Relaxed structures: amorphous Si69La25Ti6 oxynitride with 40% N

A learned potential made each cell by melting and quenching, and set its density. DFT then relaxed only the atoms.

A cell of the glass (La8N20O30Si22Ti2), relaxed in r2SCAN:
82
Lattice="10.3422 0 0 0 10.3422 0 0 0 10.3422" pbc="T T T"
N 2.055 5.357 0.075
Si 3.314 4.21 0.198
Si 6.206 4.615 0.338
Si 2.346 1.536 0.438
N 0.381 7.544 0.393
Si 1.41 9.017 0.766
Si 4.257 9.424 1.044
Si 6.684 7.433 1.051
N 3.877 0.9 1.248
Si 7.594 1.947 1.231
N 6.158 3.015 1.152
O 1.214 2.299 1.316
N 2.886 8.455 1.31
N 8.114 8.378 1.421
O 8.921 2.86 1.521
N 6.654 5.78 1.581
Si 9.727 7.965 1.775
Si 4.647 2.364 1.883
N 5.675 8.716 1.892
N 3.663 3.839 1.968
O 0.271 9.391 1.966
Si 0.027 2.792 2.338
La 1.979 6.125 2.368
N 7.165 0.87 2.54
Si 7.177 9.477 2.476
O 0.289 4.294 2.943
O 10.135 7.057 3.056
Ti 6.884 4.745 3.284
O 10.266 1.687 3.467
N 4.949 2.311 3.553
Si 4.12 3.839 3.722
Si 6.542 1.774 3.907
O 7.553 8.939 3.946
O 7.479 3.111 4.093
O 3.353 6.787 4.213
N 5.36 4.924 4.305
O 7.696 5.838 4.461
La 0.047 10.17 4.524
O 2.829 3.881 4.651
La 5.782 7.6 4.655
La 9.885 5.278 5.011
O 2.326 10.188 5.003
O 6.432 0.819 5.163
Si 2.898 6.826 5.74
O 1.264 7.14 5.793
O 9.668 1.269 6.103
Ti 6.385 4.771 6.233
O 3.593 8.205 6.363
Si 2.995 9.811 6.402
O 0.553 3.73 6.471
O 6.191 8.913 6.505
Si 5.929 0.192 6.554
O 3.224 5.682 6.81
La 3.042 3.269 6.861
O 5.897 6.341 6.873
N 4.26 0.489 6.961
O 5.428 3.512 6.986
O 8.217 4.832 7.026
O 9.534 7.856 7.037
Si 10.231 2.385 7.069
Si 0.769 7.895 7.207
N 1.515 9.427 7.401
N 7.044 0.607 7.749
O 1.205 1.675 7.862
La 7.713 8.561 8.24
N 9.105 2.707 8.335
O 1.393 6.961 8.391
Si 0.871 0.207 8.527
Si 8.642 4.343 8.548
O 9.565 0.048 8.649
Si 8.303 1.225 8.708
La 4.225 6.962 8.761
O 9.816 5.335 9.165
La 5.215 1.321 9.253
O 7.39 4.439 9.56
Si 0.78 6.173 9.704
N 3.091 2.696 9.762
O 6.432 7.346 9.792
O 4.649 9.399 9.789
N 4.728 4.964 9.943
N 1.58 0.098 10.084
N 7.565 1.079 10.181

A cell of the glass (La8N20O30Si22Ti2), relaxed in r2SCAN:
82
Lattice="10.3422 0 0 0 10.3422 0 0 0 10.3422" pbc="T T T"
Si 5.459 0.095 0.083
N 1.867 4.614 0.105
O 7.524 6.893 0.069
N 4.744 4.342 0.159
La 8.3 9.215 0.207
O 3.805 10.216 0.389
O 8.764 4.514 0.59
Si 1.227 6.136 0.634
La 5.084 6.641 0.782
O 2.432 7.226 0.799
O 0.509 0.099 0.892
O 2.924 2.295 0.901
Si 3.282 3.933 0.926
N 6.507 0.157 1.397
O 8.843 1.314 1.735
N 6.61 2.95 1.652
La 10.238 3.516 1.999
O 0.544 5.939 2.132
La 2.502 9.185 2.069
Si 7.212 1.433 2.219
Si 10.025 0.335 2.378
O 3.153 4.571 2.396
O 6.397 5.742 2.429
O 9.504 9.162 2.555
Si 6.94 4.262 2.788
O 4.508 7.987 2.91
O 8.532 4.422 3.168
N 0.69 1.231 3.353
La 8.928 6.93 3.564
N 7.458 1.389 3.96
O 7.013 8.545 3.988
Si 5.457 8.043 4.247
O 2.837 10.095 4.169
La 2.186 5.237 4.337
N 6.374 3.925 4.443
O 0.612 7.512 4.674
Ti 1.918 1.432 4.759
O 2.952 2.861 4.769
O 0.401 3.932 5.066
Ti 6.879 10.288 5.144
Si 7.249 2.619 5.224
N 5.2 6.641 5.282
Si 6.397 5.345 5.446
O 7.775 6.233 5.434
N 5.165 9.367 5.359
Si 3.517 9.593 5.606
O 6.239 1.623 6.104
N 2.855 8.03 6.074
Si 1.115 7.974 6.15
O 3.237 5.268 6.445
O 8.144 9.835 6.41
N 2.988 0.604 6.475
N 8.468 3.162 6.492
Si 10.223 3.285 6.457
O 0.749 1.804 6.551
Si 3.947 6.728 6.583
La 4.308 3.023 6.82
N 0.557 9.473 6.839
N 6.168 4.689 7
O 0.593 6.746 7.088
Si 1.573 0.461 7.357
La 6.815 7.462 7.556
Si 9.326 9.647 7.579
Si 7.562 4.092 7.758
N 0.508 4.182 7.86
O 4.603 7.063 8.01
Si 10.229 5.792 8.161
N 8.51 5.468 8.292
O 8.792 8.304 8.306
O 2.804 2.822 8.742
N 9.443 0.38 8.867
N 1.928 0.534 9.034
O 7.03 3.346 9.135
Si 1.391 3.564 9.181
O 6.064 9.196 9.545
N 5.068 1.643 9.689
Si 0.414 0.85 9.754
N 10.318 6.414 9.798
Si 3.308 1.424 9.865
O 0.423 2.479 10.005
Si 8.672 5.79 10.025
Si 5.898 3.103 10.327

A cell of the glass (La8N20O30Si22Ti2), relaxed in r2SCAN:
82
Lattice="10.3422 0 0 0 10.3422 0 0 0 10.3422" pbc="T T T"
N 7.764 2.161 0.032
O 0.091 7.688 0.065
O 1.708 3.289 0.324
O 3.482 9.087 0.474
O 5.926 6.394 0.811
O 7.848 8.435 0.921
Si 4.72 5.33 0.971
N 9.069 4.319 1.124
La 3.429 1.784 1.182
N 5.293 3.676 1.291
La 1.884 7.328 1.403
Si 8.408 2.781 1.453
O 9.744 1.746 1.724
La 5.76 8.66 1.851
O 1.008 5.502 2.289
Si 8.744 8.313 2.261
Si 9.779 5.175 2.442
O 4.034 5.927 2.445
O 9.969 9.453 2.381
O 4.992 0.419 2.753
Si 10.16 0.665 2.84
N 9.062 6.72 2.77
N 7.46 2.689 2.908
Si 5.955 3.496 2.867
O 1.444 0.784 3.185
O 7.654 8.774 3.409
O 6.221 4.974 3.606
Si 4.928 5.971 3.803
N 4.679 2.795 3.867
N 9.617 4.096 3.944
O 2.236 8.756 3.96
O 5.493 7.405 4.12
Si 4.886 1.094 4.211
Si 8.569 2.738 4.24
O 2.059 3.794 4.178
N 9.367 1.149 4.294
Si 2.068 10.274 4.478
Si 3.532 3.647 4.847
La 7.902 6.998 4.814
O 3.494 0.577 4.899
Si 0.656 4.247 4.97
O 4.057 5.257 5.003
O 6.098 0.886 5.269
Si 9.655 0.211 5.701
O 7.732 2.889 5.651
O 9.126 8.954 5.784
N 0.712 5.672 5.863
La 2.313 7.534 5.988
N 1.068 10.326 5.96
O 0.614 3.05 6.143
Si 7.042 1.593 6.42
N 3.474 3.076 6.422
O 6.637 8.894 6.749
N 8.426 0.642 6.918
O 4.375 7.262 6.995
Si 1.928 3.086 7.139
Si 8.186 9.251 7.213
O 6.039 2.039 7.63
Si 0.571 5.679 7.594
Si 5.726 7.855 7.637
Si 1.688 0.125 7.68
La 4.849 4.927 7.695
O 6.638 6.525 7.751
N 1.014 7.27 7.939
N 3.278 9.912 7.952
Ti 4.006 1.601 8.136
N 1.842 1.74 8.133
N 1.762 4.476 8.189
O 9.566 5.085 8.332
N 8.728 8.326 8.44
O 0.596 9.827 8.702
Si 0.023 8.273 8.877
O 6.563 4.31 9.11
O 5.39 8.541 9.083
N 3.942 3.136 9.226
La 10.017 3.011 9.374
Si 4.148 9.593 9.405
Ti 6.159 2.692 9.747
Si 2.651 4.198 9.681
N 4.778 0.819 9.77
La 7.981 6.347 9.856
N 3.436 5.576 10.24

A cell of the glass (La8N20O30Si22Ti2), relaxed in r2SCAN:
82
Lattice="10.3422 0 0 0 10.3422 0 0 0 10.3422" pbc="T T T"
La 0.846 5.522 0.263
N 1.261 1.52 0.496
O 6.659 6.308 0.71
O 4.358 8.537 0.92
O 2.269 7.145 0.982
La 8.324 8.212 1.096
N 5.136 2.235 1.433
La 1.584 9.582 1.62
N 2.361 3.813 1.66
O 7.733 1.319 1.835
Si 1.142 2.644 1.809
N 9.893 3.416 1.958
O 9.628 6.124 2.008
O 4.731 5.356 2.125
Ti 4.031 3.707 2.294
Si 6.237 5.912 2.278
Si 6.179 1.256 2.365
O 5.667 10.046 2.391
Si 4.746 8.694 2.521
Si 9.11 4.799 2.808
N 7.371 4.858 2.946
N 9.857 9.62 2.876
N 5.98 7.495 3.027
O 1.263 1.67 3.161
N 3.284 8.81 3.383
La 9.217 1.414 3.695
O 8.431 7.635 3.922
N 6.243 1.71 4.067
O 3.868 3.789 4.187
Si 9.752 8.605 4.198
O 9.51 4.5 4.383
Si 6.876 7.885 4.447
O 0.832 7.838 4.56
Si 2.588 8.074 4.759
O 2.828 6.39 4.868
O 6.427 9.363 4.949
La 2.372 1.926 5.239
La 7.041 4.158 5.307
Si 3.524 4.957 5.341
Ti 6.044 0.76 5.557
O 9.151 9.241 5.601
O 6.774 6.816 5.684
O 0.244 1.249 5.942
O 2.224 4.183 6.018
La 0.459 5.693 6.09
N 4.895 5.185 6.235
N 2.802 8.903 6.185
O 4.38 1.573 6.445
O 7.32 1.899 6.47
O 8.741 4.893 6.947
Si 5.69 6.47 6.946
Si 8.881 8.954 7.2
Si 0.382 0.758 7.495
O 8.682 7.401 7.623
N 5.144 7.922 7.572
Si 3.644 8.784 7.606
N 7.45 9.88 7.584
N 0.063 9.447 7.86
Si 3.787 1.215 7.989
Si 7.639 1.22 7.96
N 1.974 1.267 8.001
O 9.308 1.483 8.232
Si 8.302 5.859 8.176
O 0.798 6.712 8.241
N 6.611 5.87 8.287
N 4.612 10.124 8.266
Si 6.063 9.161 8.447
Si 0.904 8.235 8.814
N 2.637 8.442 9.038
N 6.748 1.849 9.229
O 1.102 3.613 9.232
N 3.82 2.331 9.278
Si 2.016 2.298 9.486
O 8.907 5.318 9.57
Si 5.81 5.677 9.774
O 4.313 6.315 9.755
O 6.779 8.769 9.832
Si 5.365 2.515 10.061
O 5.758 4.11 10.099
La 8.792 2.885 10.261
Si 3.44 7.572 10.324
O 0.099 8.321 10.276

A cell of the glass (La8N20O30Si22Ti2), relaxed in r2SCAN:
82
Lattice="10.3422 0 0 0 10.3422 0 0 0 10.3422" pbc="T T T"
O 6.716 2.17 0.348
N 4.561 8.994 0.334
La 1.903 9.11 0.317
O 7.723 9.883 0.39
O 0.351 0.275 0.481
Si 9.948 1.633 0.69
N 0.782 2.912 0.826
O 3.826 1.186 0.861
La 4.227 3.358 0.999
O 6.108 5.01 1.16
Si 7.239 0.854 1.286
Si 4.537 10.201 1.495
N 8.717 1.555 1.95
N 10.019 5.251 2.13
N 6.02 0.279 2.313
Si 0.661 3.798 2.37
N 1.584 7.523 2.391
La 7.132 8.105 2.455
La 7.767 4.295 2.576
O 3.341 9.681 2.558
N 1.935 4.732 3.04
Si 0.824 6.187 3.109
O 5.191 7.521 3.19
O 9.148 8.57 3.343
O 4.069 3.064 3.448
Si 2.344 8.668 3.421
Si 8.938 1.749 3.687
N 0.061 2.787 3.717
O 1.201 9.761 3.876
O 7.515 2.486 4.104
Si 3.111 4.203 4.142
O 7.103 5.743 4.094
Si 10.024 9.457 4.359
O 4.064 5.445 4.519
Si 4.423 7.022 4.489
O 0.115 6.388 4.618
N 9.187 0.512 4.755
N 3.122 8.039 4.799
La 5.188 1.425 4.867
Si 0.697 2.88 5.386
N 2.272 3.598 5.548
Si 6.933 6.147 5.646
O 5.495 7.075 5.811
Si 9.671 7.143 5.886
N 7.969 7.479 5.884
O 10.302 8.684 5.862
O 6.645 10.206 6.079
O 9.715 3.371 6.228
O 0.943 1.459 6.282
O 3.424 0.55 6.471
N 4.823 3.164 6.597
N 7.136 4.943 6.822
Ti 6.734 8.649 6.86
La 8.973 0.824 7.036
Si 3.245 3.661 7.025
La 2.936 8.527 7.045
N 9.858 6.187 7.283
Si 2.184 1.112 7.367
Si 6.113 3.75 7.477
Ti 9.086 4.628 7.531
O 3.224 5.212 7.578
O 7.306 2.565 7.949
O 5.272 8.536 8.085
O 8.017 9.209 8.197
O 1.668 10.185 8.236
N 2.451 2.588 8.252
O 0.2 4.013 8.756
O 5.694 4.047 9.073
Si 3.251 5.823 9.123
O 2.296 7.181 9.082
Si 1.51 3.431 9.518
Si 7.672 2.965 9.553
N 4.82 6.315 9.554
O 9.025 1.977 9.668
N 8.04 4.661 9.672
Si 5.327 7.943 9.669
Si 8.166 8.621 9.734
Si 6.395 5.508 9.934
N 2.494 4.672 10.117
La 0.048 5.992 10.127
N 6.983 7.391 10.055
O 9.654 8.14 10.062

A cell of the glass (La8N20O30Si22Ti2), relaxed in r2SCAN:
82
Lattice="10.3422 0 0 0 10.3422 0 0 0 10.3422" pbc="T T T"
Si 6.74 3.198 0.013
O 6.528 7.352 0.322
Si 3.909 0.252 0.644
O 9.662 0.857 0.623
O 0.468 3.491 0.648
N 2.267 10.201 0.557
Si 1.178 4.933 0.662
N 3.775 1.981 0.846
N 2.897 4.668 0.819
N 0.214 8.505 0.927
N 7.843 9.451 1.256
O 6.649 2.31 1.366
Si 9.485 9.767 1.358
N 3.877 7.356 1.644
Si 7.366 7.861 1.633
La 1.282 1.61 1.774
N 1.128 6.039 1.998
Si 2.929 6.002 2.019
O 4.605 10.008 2.109
Si 10.274 7.282 2.2
N 8.611 6.893 2.251
Si 4.622 8.47 2.682
O 6.217 7.985 2.873
La 7.353 0.906 3.004
La 4.418 3.146 2.99
O 9.743 10.177 3.069
O 3.273 5.306 3.446
O 2.594 1.787 3.623
O 0.279 7.903 3.781
O 8.211 2.794 3.96
O 5.433 1.421 4.133
La 7.336 5.815 4.24
O 3.984 8.502 4.174
Si 9.965 9.252 4.515
O 5.56 4.259 4.74
N 0.416 2.787 5.034
O 9.279 4.948 5.067
La 1.557 5.198 5.132
O 8.401 8.853 5.079
Ti 1.785 1.635 5.235
Si 9.147 3.306 5.164
N 0.532 10.168 5.635
O 3.617 0.342 5.744
Si 5.182 0.981 5.658
Si 4.193 9.128 5.655
N 5.854 9.756 5.919
N 3.092 3.214 6.022
N 6.267 7.108 6.033
Si 4.835 3.936 6.196
Si 7.119 8.595 6.191
O 4.081 5.425 6.513
N 5.496 2.277 6.632
O 8.334 2.878 6.602
N 3.585 8.064 6.792
Si 4.811 6.823 6.918
N 1.268 6.618 7.115
O 6.238 4.412 7.344
Si 0.461 0.098 7.354
O 1.549 1.51 7.428
Si 6.865 2.883 7.393
Si 2.348 2.97 7.518
O 7.712 8.574 7.705
O 1.094 4.012 7.754
Si 2.155 7.88 7.832
O 9.27 5.215 7.918
O 9.456 0.654 8.042
Si 0.48 5.551 8.1
N 1.152 9.23 8.333
O 5.108 6.81 8.532
O 3.287 3.173 8.796
La 7.384 6.138 8.793
N 7.097 2.245 8.954
La 9.552 2.796 9.04
La 7.2 10.154 9.301
N 2.639 7.686 9.505
O 0.656 5.726 9.704
N 4.863 9.649 9.891
Ti 4.472 7.832 10.042
Si 1.547 8.929 10.083
Si 3.797 3.423 10.314
O 5.32 4.041 10.274
O 7.929 4.287 10.283
